Relaxed structures from a DFT study of a free-standing 1.21 nm thick (110) film of NiAl (Pm-3m); 6 atomic layers, with 8.6 Cl atoms/nm² adsorbed in an ordered layer on the top face

They can include metastable forms, forms that only their symmetry keeps from distorting, and reference structures, such as a clean host or a free molecule. Many lattices were held, and may come from another functional.

A film (6 Al, 1 Cl and 6 Ni atoms), relaxed in PBEsol:
13
Lattice="2.8616 0 0 0 4.0469 0 0 0 25.1" pbc="T T F"
Al 1.464 4.008 7.409
Ni 0.033 1.984 7.603
Al 1.464 1.974 9.517
Ni 0.033 3.996 9.535
Ni 0.033 1.974 11.531
Al 1.464 3.995 11.547
Al 1.464 1.955 13.585
Ni 0.034 3.992 13.558
Al 1.465 3.922 15.553
Ni 0.034 1.893 15.676
Ni 0.034 3.992 17.455
Al 1.464 1.923 17.715
Cl 0.033 2.843 19.442

A film (6 Al, 1 Cl and 6 Ni atoms), relaxed in r2SCAN:
13
Lattice="2.8616 0 0 0 4.0469 0 0 0 25.1" pbc="T T F"
Al 1.528 4.007 7.389
Ni 0.097 1.985 7.564
Al 1.528 1.981 9.477
Ni 0.097 4.006 9.502
Ni 0.097 1.967 11.49
Al 1.528 3.991 11.509
Al 1.528 1.964 13.542
Ni 0.097 3.98 13.521
Al 1.528 4.011 15.515
Ni 0.097 1.986 15.636
Ni 0.097 3.913 17.415
Al 1.528 1.934 17.676
Cl 0.097 1.039 19.41
